Relaxed structures from a DFT study of S substituting for Si at the coincidence interface of tetragonal MoSi2(110) with N-terminated WC-type TaN(0001)

They can include metastable forms and reference structures, such as a clean host or a free molecule. Learned potentials proposed many of the starting structures, and made any amorphous part.

A periodic cell (Mo26N36SSi51Ta27), relaxed in r2SCAN with the first 30 atoms held:
141
Lattice="9.0347 0 0 4.4959 7.8367 0 0.5034 -0.3891 24.8409" pbc="T T T"
Ta 1.524 0.861 20.766
Ta 4.496 0.863 20.803
Ta 2.999 3.505 20.783
Ta 9.02 3.482 20.843
Ta 4.472 6.081 20.781
Ta 7.511 6.122 20.767
Ta 10.539 6.083 20.791
Ta 7.519 0.87 20.866
Ta 6.007 3.479 20.857
N 9.16 1.657 22.003
N 10.509 4.342 21.984
N 4.483 4.357 21.986
N 7.504 4.51 22
N 12.018 6.946 21.991
N 2.969 1.717 22.114
N 5.902 1.678 22.077
N 5.995 6.963 22.062
N 8.972 6.95 22.118
Mo 2.975 -0.02 23.654
Si 9.589 1.343 23.716
Si 7.448 5.036 23.714
Si 5.285 6.551 23.707
Si 5.327 1.342 23.775
Si 2.987 2.552 23.764
Si 9.707 6.548 23.767
Mo 9.79 3.927 23.936
Mo 7.496 -0.088 23.971
Mo 5.165 3.935 23.969
Si 11.974 5.192 24.121
Si 7.537 2.621 24.21
Si 3.577 0.992 1.242
Si 5.879 7.558 1.18
Si 8.134 0.975 1.301
Mo 5.84 2.304 1.34
Mo 10.385 2.313 1.262
Si 3.61 3.617 1.299
Si 10.352 4.915 1.348
Si 5.83 4.955 1.3
Mo 8.112 6.239 1.264
Mo 12.641 6.242 1.348
Si 10.366 7.553 1.303
Si 8.147 3.638 1.404
Mo 2.484 0.345 3.54
Si 9.275 1.65 3.543
Si 2.462 2.942 3.536
Si 7.003 5.589 3.545
Si 9.227 6.871 3.541
Mo 7 0.353 3.566
Si 4.741 1.65 3.574
Si 6.976 2.945 3.579
Mo 4.738 4.258 3.564
Mo 9.256 4.265 3.569
Si 11.532 5.586 3.565
Si 4.723 6.875 3.567
Si 3.599 0.97 5.813
Si 8.124 0.977 5.825
Mo 5.874 2.287 5.822
Mo 10.384 2.29 5.802
Si 3.622 3.609 5.804
Si 8.141 3.605 5.827
Si 5.86 4.906 5.8
Si 10.383 4.907 5.83
Mo 8.13 6.213 5.808
Mo 12.641 6.22 5.82
Si 5.87 7.523 5.834
Si 10.398 7.526 5.831
Si 2.427 2.897 8.003
Mo 4.748 4.27 8.03
Mo 2.492 0.312 8.076
Mo 7.028 0.316 8.121
Si 4.753 1.639 8.076
Si 9.268 1.609 8.108
Si 7.012 2.944 8.077
Mo 9.265 4.242 8.067
Si 7.021 5.563 8.06
Si 11.528 5.555 8.135
Si 4.736 6.853 8.143
Si 9.259 6.851 8.069
Si 3.554 3.509 10.028
Mo 5.86 2.373 10.213
Mo 10.399 2.252 10.288
Si 8.178 3.589 10.333
Si 5.956 4.899 10.284
Mo 8.161 6.189 10.291
Si 10.293 7.601 10.31
Si 3.622 0.906 10.41
Si 10.381 4.736 10.428
Mo 12.671 6.086 10.371
Si 8.133 1.098 10.493
Si 5.908 7.426 10.479
Si 4.42 4.317 12.084
S 2.987 2.156 12.227
Si 6.39 1.121 12.263
Mo 10.774 6.265 12.337
Si 8.127 5.729 12.65
Mo 8.88 0.063 12.736
N 5.984 1.71 13.835
N 8.999 1.758 13.815
N 4.517 4.352 13.796
N 7.573 4.497 13.758
N 10.518 4.52 13.823
N 9.033 6.894 13.797
N 5.94 7.019 13.82
N 2.943 1.778 13.86
N 12.018 6.938 13.922
Ta 2.97 3.538 15.038
Ta 6.037 3.508 15.008
Ta 9.032 3.513 14.973
Ta 1.467 0.883 15.069
Ta 4.49 0.872 15.055
Ta 7.513 0.889 15.117
Ta 4.52 6.102 15.08
Ta 10.502 6.118 15.139
Ta 7.457 6.158 15.107
N 2.999 1.766 16.509
N 6.002 1.764 16.518
N 4.51 4.357 16.494
N 7.511 4.369 16.5
N 10.509 4.368 16.52
N 8.994 6.987 16.544
N 9.011 1.744 16.552
N 5.97 6.985 16.554
N 12.032 6.993 16.585
Ta 1.493 0.888 17.933
Ta 4.502 0.888 17.937
Ta 2.995 3.49 17.917
Ta 6.009 3.493 17.927
Ta 9.013 3.491 17.925
Ta 4.49 6.102 17.94
Ta 7.499 6.106 17.942
Ta 7.515 0.886 17.968
Ta 10.513 6.11 17.959
N 3.005 1.762 19.335
N 4.5 4.353 19.326
N 7.512 4.359 19.348
N 10.517 4.352 19.33
N 5.987 6.97 19.331
N 9.018 6.976 19.348
N 12.02 6.974 19.346
N 6.005 1.751 19.377
N 9.029 1.754 19.357

A slab (Mo26N36SSi51Ta27), relaxed in r2SCAN with the first 30 atoms held:
141
Lattice="9.0347 0 0 4.4959 7.8367 0 0 0 36.56" pbc="T T F"
Ta 1.524 0.861 13.285
Ta 4.496 0.863 13.322
Ta 2.999 3.505 13.303
Ta 4.472 6.081 13.3
Ta 7.511 6.122 13.287
Ta 10.539 6.083 13.31
Ta 7.519 0.87 13.385
Ta 6.007 3.479 13.376
Ta 9.02 3.482 13.363
N 9.16 1.657 14.522
N 10.509 4.342 14.503
N 4.483 4.357 14.505
N 7.504 4.51 14.52
N 12.018 6.946 14.511
N 2.969 1.717 14.634
N 5.902 1.678 14.597
N 5.995 6.963 14.581
N 8.972 6.95 14.637
Si 9.589 1.343 16.235
Si 7.448 5.036 16.233
Si 5.285 6.551 16.226
Mo 7.471 7.817 16.174
Si 5.327 1.342 16.294
Si 2.987 2.552 16.283
Si 9.707 6.548 16.286
Mo 5.165 3.935 16.488
Mo 9.79 3.927 16.455
Mo 11.992 7.749 16.491
Si 11.974 5.192 16.64
Si 7.537 2.621 16.73
N 6.027 1.749 6.52
N 9.043 1.748 6.513
N 3.018 1.75 6.503
N 4.517 4.361 6.507
N 7.527 4.365 6.513
N 10.538 4.361 6.506
N 6.013 6.973 6.497
N 9.027 6.974 6.504
N 12.038 6.976 6.508
Ta 1.507 0.871 7.495
Ta 4.515 0.873 7.504
Ta 7.528 0.877 7.516
Ta 3.004 3.484 7.492
Ta 6.018 3.485 7.514
Ta 9.023 3.484 7.51
Ta 4.505 6.1 7.491
Ta 7.513 6.101 7.495
Ta 10.524 6.1 7.494
N 3.004 1.74 9.08
N 6.017 1.742 9.1
N 9.018 1.742 9.092
N 4.506 4.349 9.082
N 7.51 4.347 9.091
N 10.519 4.351 9.08
N 5.998 6.965 9.075
N 9.011 6.968 9.081
N 12.021 6.973 9.084
Ta 1.5 0.871 10.449
Ta 2.999 3.482 10.449
Ta 4.496 6.095 10.448
Ta 7.509 6.096 10.45
Ta 4.512 0.871 10.463
Ta 7.522 0.872 10.477
Ta 6.011 3.482 10.474
Ta 9.019 3.482 10.466
Ta 10.52 6.096 10.451
N 5.99 6.96 11.848
N 6.012 1.74 11.904
N 9.031 1.742 11.881
N 3.007 1.754 11.862
N 4.5 4.353 11.856
N 7.516 4.359 11.879
N 10.523 4.353 11.855
N 9.024 6.963 11.864
N 12.022 6.965 11.859
Si 6.375 7.182 18.544
Si 4.073 0.616 18.607
Mo 1.846 1.938 18.63
Mo 8.608 5.863 18.63
Si 8.631 0.599 18.666
Mo 6.338 1.929 18.705
Si 4.107 3.24 18.666
Si 10.848 4.54 18.712
Si 6.326 4.578 18.665
Mo 4.102 5.865 18.712
Si 10.862 7.177 18.667
Si 8.643 3.263 18.77
Si 5.231 1.286 20.94
Si 9.768 1.288 20.918
Si 2.953 2.578 20.906
Si 7.467 2.582 20.947
Mo 5.228 3.894 20.936
Mo 9.745 3.902 20.939
Si 7.491 5.223 20.919
Si 12.02 5.22 20.934
Si 5.212 6.509 20.931
Si 9.714 6.505 20.907
Mo 7.471 7.817 20.911
Mo 11.985 7.824 20.932
Si 4.083 0.622 23.187
Si 8.613 0.625 23.19
Mo 1.836 1.942 23.185
Mo 6.361 1.933 23.189
Si 4.103 3.253 23.181
Si 8.632 3.255 23.198
Si 10.866 4.549 23.212
Si 6.343 4.551 23.186
Mo 4.087 5.866 23.188
Mo 8.611 5.854 23.191
Si 6.353 7.169 23.196
Si 10.871 7.166 23.185
Si 5.218 1.296 25.433
Si 7.477 2.607 25.422
Mo 5.213 3.912 25.405
Mo 7.469 7.804 25.445
Si 9.768 1.286 25.464
Si 2.958 2.581 25.455
Mo 9.754 3.908 25.488
Si 7.495 5.218 25.47
Si 12.012 5.217 25.491
Si 5.22 6.509 25.504
Si 9.724 6.491 25.473
Mo 11.989 7.81 25.456
Si 8.552 0.729 27.648
Mo 6.337 2.014 27.567
Si 6.346 4.539 27.648
Si 4.049 0.653 27.701
Mo 1.797 1.888 27.68
Si 4.127 3.2 27.651
Si 8.546 3.298 27.722
Mo 4.148 5.753 27.703
Mo 8.668 5.862 27.716
Si 10.718 7.346 27.668
Si 11.001 4.412 27.783
Si 6.438 7.078 27.838
Si 7.089 0.774 29.619
Mo 11.241 6.134 29.664
Mo 4.819 7.637 29.728
Si 9.425 4.515 29.803
Si 9.68 2.217 29.866
S 4.35 5.38 30.241

A slab (Mo26N36SSi51Ta27), relaxed in r2SCAN with the first 30 atoms held:
141
Lattice="9.0347 0 0 4.4959 7.8367 0 0 0 36.56" pbc="T T F"
Ta 1.524 0.861 13.285
Ta 4.496 0.863 13.322
Ta 2.999 3.505 13.303
Ta 4.472 6.081 13.3
Ta 7.511 6.122 13.287
Ta 10.539 6.083 13.31
Ta 7.519 0.87 13.385
Ta 6.007 3.479 13.376
Ta 9.02 3.482 13.363
N 9.16 1.657 14.522
N 10.509 4.342 14.503
N 4.483 4.357 14.505
N 7.504 4.51 14.52
N 12.018 6.946 14.511
N 2.969 1.717 14.634
N 5.902 1.678 14.597
N 5.995 6.963 14.581
N 8.972 6.95 14.637
Si 9.589 1.343 16.235
Si 7.448 5.036 16.233
Si 5.285 6.551 16.226
Mo 7.471 7.817 16.174
Si 5.327 1.342 16.294
Si 2.987 2.552 16.283
Si 9.707 6.548 16.286
Mo 5.165 3.935 16.488
Mo 9.79 3.927 16.455
Mo 11.992 7.749 16.491
Si 11.974 5.192 16.64
Si 7.537 2.621 16.73
N 6.027 1.749 6.52
N 9.043 1.748 6.514
N 3.018 1.75 6.503
N 4.517 4.361 6.507
N 7.527 4.365 6.513
N 10.538 4.361 6.506
N 6.013 6.973 6.498
N 9.027 6.974 6.504
N 12.038 6.976 6.509
Ta 1.507 0.871 7.495
Ta 4.515 0.873 7.505
Ta 7.528 0.877 7.516
Ta 3.004 3.484 7.493
Ta 6.018 3.485 7.514
Ta 9.023 3.484 7.51
Ta 4.505 6.1 7.492
Ta 7.513 6.101 7.496
Ta 10.524 6.1 7.495
N 3.004 1.74 9.08
N 6.017 1.742 9.1
N 9.018 1.742 9.092
N 4.506 4.349 9.082
N 7.51 4.347 9.091
N 10.519 4.351 9.08
N 5.998 6.965 9.075
N 9.011 6.968 9.081
N 12.021 6.973 9.084
Ta 1.5 0.871 10.449
Ta 2.999 3.482 10.449
Ta 4.496 6.095 10.448
Ta 7.509 6.096 10.45
Ta 4.512 0.871 10.463
Ta 7.522 0.872 10.477
Ta 6.011 3.482 10.474
Ta 9.019 3.482 10.466
Ta 10.52 6.096 10.451
N 5.99 6.96 11.848
N 6.012 1.74 11.904
N 9.031 1.742 11.881
N 3.007 1.754 11.862
N 4.5 4.353 11.856
N 7.516 4.358 11.88
N 10.523 4.353 11.856
N 9.024 6.963 11.864
N 12.022 6.965 11.859
Si 6.377 7.183 18.543
Si 4.074 0.616 18.608
Mo 1.847 1.938 18.632
Mo 8.609 5.864 18.632
Si 8.632 0.599 18.666
Mo 6.339 1.929 18.708
Si 4.108 3.24 18.666
Si 10.848 4.539 18.711
Si 6.327 4.578 18.665
Mo 4.103 5.865 18.713
Si 10.863 7.177 18.667
Si 8.643 3.263 18.768
Si 5.232 1.286 20.944
Si 9.772 1.288 20.921
Si 2.954 2.577 20.908
Si 7.465 2.58 20.946
Mo 5.229 3.893 20.941
Mo 9.745 3.9 20.939
Si 7.491 5.223 20.918
Si 12.023 5.22 20.93
Si 5.217 6.511 20.925
Si 9.715 6.506 20.907
Mo 7.473 7.817 20.914
Mo 11.988 7.824 20.937
Si 4.085 0.625 23.197
Si 8.615 0.625 23.191
Mo 1.843 1.937 23.197
Mo 6.361 1.931 23.199
Si 4.107 3.249 23.187
Si 8.625 3.251 23.186
Si 6.343 4.548 23.2
Si 10.862 4.545 23.192
Mo 4.091 5.869 23.185
Mo 8.608 5.86 23.188
Si 6.36 7.173 23.195
Si 10.873 7.171 23.186
Si 7.479 2.594 25.44
Mo 5.224 3.907 25.425
Mo 9.752 3.895 25.442
Si 2.988 5.202 25.406
Si 5.221 1.309 25.464
Si 9.765 1.287 25.467
Si 2.967 2.586 25.504
Si 7.498 5.216 25.471
Si 5.231 6.509 25.481
Si 9.711 6.497 25.456
Mo 7.466 7.811 25.476
Mo 11.992 7.806 25.471
Mo 6.36 1.997 27.605
Si 10.972 4.526 27.564
Si 10.724 7.342 27.632
Si 8.578 0.764 27.745
Mo 1.8 1.951 27.711
Si 8.591 3.26 27.676
Si 6.374 4.533 27.656
Mo 4.127 5.833 27.653
Mo 8.639 5.826 27.711
Si 4.058 0.669 27.758
Si 4.199 3.233 27.909
Si 6.501 7.132 27.883
Mo 10.911 6.022 29.573
Mo 4.665 7.111 29.642
Si 7.118 0.626 29.674
Si 10.762 3.424 29.695
Si 3.933 4.692 30.057
S 9.011 4.797 30.227

A slab (Mo26N36SSi51Ta27), relaxed in r2SCAN with the first 30 atoms held:
141
Lattice="9.0347 0 0 4.4959 7.8367 0 0 0 36.56" pbc="T T F"
Ta 1.524 0.861 13.285
Ta 4.496 0.863 13.322
Ta 2.999 3.505 13.303
Ta 4.472 6.081 13.3
Ta 7.511 6.122 13.287
Ta 10.539 6.083 13.31
Ta 7.519 0.87 13.385
Ta 6.007 3.479 13.376
Ta 9.02 3.482 13.363
N 9.16 1.657 14.522
N 10.509 4.342 14.503
N 4.483 4.357 14.505
N 7.504 4.51 14.52
N 12.018 6.946 14.511
N 2.969 1.717 14.634
N 5.902 1.678 14.597
N 5.995 6.963 14.581
N 8.972 6.95 14.637
Si 9.589 1.343 16.235
Si 7.448 5.036 16.233
Si 5.285 6.551 16.226
Mo 7.471 7.817 16.174
Si 5.327 1.342 16.294
Si 2.987 2.552 16.283
Si 9.707 6.548 16.286
Mo 5.165 3.935 16.488
Mo 9.79 3.927 16.455
Mo 11.992 7.749 16.491
Si 11.974 5.192 16.64
Si 7.537 2.621 16.73
N 6.027 1.749 6.52
N 9.043 1.748 6.514
N 3.018 1.75 6.503
N 4.517 4.361 6.507
N 7.527 4.365 6.513
N 10.538 4.361 6.506
N 6.013 6.973 6.497
N 9.027 6.974 6.504
N 12.038 6.976 6.509
Ta 1.507 0.871 7.495
Ta 4.515 0.873 7.505
Ta 7.528 0.877 7.516
Ta 3.005 3.484 7.493
Ta 6.018 3.485 7.514
Ta 9.023 3.484 7.51
Ta 4.505 6.1 7.492
Ta 7.513 6.101 7.496
Ta 10.524 6.1 7.495
N 3.004 1.74 9.08
N 6.017 1.742 9.1
N 9.018 1.742 9.092
N 4.506 4.349 9.082
N 7.51 4.347 9.091
N 10.519 4.351 9.08
N 5.998 6.965 9.075
N 9.011 6.968 9.081
N 12.021 6.973 9.084
Ta 1.5 0.871 10.449
Ta 2.999 3.483 10.449
Ta 4.496 6.095 10.448
Ta 7.509 6.096 10.45
Ta 4.512 0.871 10.463
Ta 7.522 0.872 10.477
Ta 6.011 3.482 10.474
Ta 9.019 3.482 10.466
Ta 10.52 6.096 10.451
N 5.99 6.96 11.848
N 6.012 1.74 11.904
N 9.031 1.742 11.881
N 3.007 1.754 11.862
N 4.5 4.353 11.856
N 7.516 4.358 11.879
N 10.523 4.353 11.856
N 9.024 6.963 11.864
N 12.022 6.965 11.859
Si 6.377 7.183 18.541
Si 4.073 0.616 18.602
Mo 1.847 1.938 18.639
Mo 8.609 5.864 18.638
Si 8.631 0.599 18.665
Mo 6.339 1.929 18.71
Si 4.108 3.24 18.664
Si 10.847 4.539 18.71
Si 6.326 4.577 18.663
Mo 4.102 5.865 18.716
Si 10.863 7.178 18.666
Si 8.644 3.264 18.767
Si 5.233 1.287 20.944
Si 9.77 1.288 20.919
Si 2.953 2.576 20.907
Si 7.467 2.581 20.942
Mo 5.228 3.893 20.942
Mo 9.744 3.901 20.948
Si 7.49 5.222 20.914
Si 12.021 5.219 20.93
Si 5.214 6.51 20.924
Si 9.714 6.506 20.903
Mo 7.472 7.817 20.924
Mo 11.987 7.824 20.939
Si 4.082 0.624 23.195
Si 8.617 0.629 23.193
Mo 1.843 1.932 23.21
Mo 6.365 1.931 23.195
Si 4.103 3.25 23.179
Si 8.623 3.248 23.195
Si 6.345 4.546 23.19
Si 10.857 4.543 23.206
Mo 4.088 5.87 23.187
Mo 8.604 5.864 23.198
Si 6.356 7.172 23.186
Si 10.874 7.171 23.181
Si 5.245 1.321 25.414
Mo 5.223 3.913 25.394
Si 12.011 5.193 25.42
Si 9.726 6.492 25.443
Si 9.763 1.292 25.488
Si 2.965 2.598 25.495
Si 7.473 2.599 25.471
Mo 9.735 3.897 25.476
Si 7.496 5.209 25.453
Si 5.223 6.511 25.466
Mo 7.49 7.835 25.546
Mo 11.995 7.809 25.464
Mo 6.311 1.953 27.606
Si 6.374 4.498 27.608
Si 10.947 4.502 27.601
Mo 4.115 5.82 27.621
Si 10.838 7.222 27.631
Mo 1.851 1.92 27.711
Mo 8.637 5.881 27.674
S 4.057 0.564 27.824
Si 8.579 0.767 27.753
Si 6.354 6.994 27.807
Si 8.561 3.224 27.861
Si 4.198 3.317 27.872
Mo 10.934 5.928 29.631
Si 7.075 0.571 29.672
Si 2.165 3.35 29.746
Mo 4.707 7.193 29.665
Si 8.932 4.491 29.839
Si 4.087 4.791 30.079
